Relaxed structures: Pm-3m HoHg(111) on P3121 Se(10-10)

2 cells of HoHg(111) on 2 of Se(10-10), with [10-1] along [0001]; the film is strained by −2.8% and −3.8% in the plane and +3.0% along its normal. The learned potential PET-MAD placed the film on the substrate, for up to three pairs of terminations. DFT then relaxed up to 6 Å on each side of the interface, with the rest of the substrate held and the rest of the film rigid, and the same atoms of each slab alone.

The interface (12 Hg, 12 Ho and 36 Se atoms), relaxed in r2SCAN+rVV10:
60
Lattice="0 5.0312 0 -8.6239 0 0 0 0 50.4" pbc="T T F"
Se -6.022 4.926 7.634
Se -1.71 4.926 7.634
Se -7.439 1.598 8.414
Se -3.127 1.598 8.414
Se -6.005 3.26 9.329
Se -1.693 3.26 9.329
Se -8.168 5.018 11.514
Se -3.856 5.018 11.514
Se -5.294 1.677 12.359
Se -0.982 1.677 12.359
Se -8.133 3.354 13.209
Se -3.821 3.354 13.209
Se -5.977 0 15.242
Se -1.665 0 15.242
Se -7.45 1.677 16.093
Se -3.138 1.677 16.093
Se -5.977 3.354 16.944
Se -1.665 3.354 16.944
Se -8.133 0 18.976
Se -3.821 0 18.976
Se -5.294 1.677 19.827
Se -0.982 1.677 19.827
Se -8.133 3.354 20.678
Se -3.821 3.354 20.678
Se -5.977 0 22.711
Se -1.665 0 22.711
Se -7.454 1.677 23.5
Se -3.125 1.661 23.611
Se -6.032 3.348 24.415
Se -1.696 3.371 24.426
Se -8.173 4.724 26.565
Se -6.172 0.945 26.934
Se -1.055 1.048 27.848
Se -5.114 4.194 28.353
Ho -7.303 0.809 29.514
Ho -2.581 4.588 29.762
Se -3.807 2.091 30.017
Se -8.546 3.387 30.08
Hg -5.569 4.295 31.873
Hg -1.226 1.462 31.997
Ho -4.155 1.686 32.727
Ho -8.395 4.06 32.778
Hg -2.713 4.099 33.837
Hg -7.008 1.631 33.963
Ho -1.297 1.636 35.039
Ho -5.553 4.111 35.009
Hg -4.161 1.617 36.05
Hg -8.473 4.133 36.05
Ho -7.035 1.617 37.138
Ho -2.723 4.133 37.138
Hg -1.291 1.618 38.267
Hg -5.603 4.133 38.267
Ho -4.174 1.613 39.371
Ho -8.486 4.128 39.371
Hg -7.056 1.612 40.526
Hg -2.744 4.128 40.526
Ho -1.308 1.613 41.613
Ho -5.62 4.128 41.613
Hg -4.201 1.612 42.561
Hg -8.513 4.127 42.561

The strained slab of Pm-3m HoHg(111) alone (12 Hg and 12 Ho atoms), relaxed in r2SCAN+rVV10:
24
Lattice="0 5.0312 0 -8.6239 0 0 0 0 25.6" pbc="T T F"
Ho -7.073 1.579 7.016
Ho -2.761 4.094 7.016
Hg -1.322 1.579 7.822
Hg -5.634 4.095 7.822
Ho -4.199 1.579 9.043
Ho -8.511 4.095 9.043
Hg -7.08 1.58 10.202
Hg -2.768 4.095 10.202
Ho -1.336 1.58 11.298
Ho -5.648 4.095 11.298
Hg -4.213 1.58 12.317
Hg -8.524 4.095 12.317
Ho -7.087 1.58 13.405
Ho -2.775 4.095 13.405
Hg -1.343 1.58 14.534
Hg -5.655 4.096 14.534
Ho -4.226 1.576 15.638
Ho -8.538 4.091 15.638
Hg -7.108 1.575 16.793
Hg -2.796 4.091 16.793
Ho -1.36 1.576 17.88
Ho -5.672 4.091 17.88
Hg -4.253 1.574 18.828
Hg -8.565 4.09 18.828
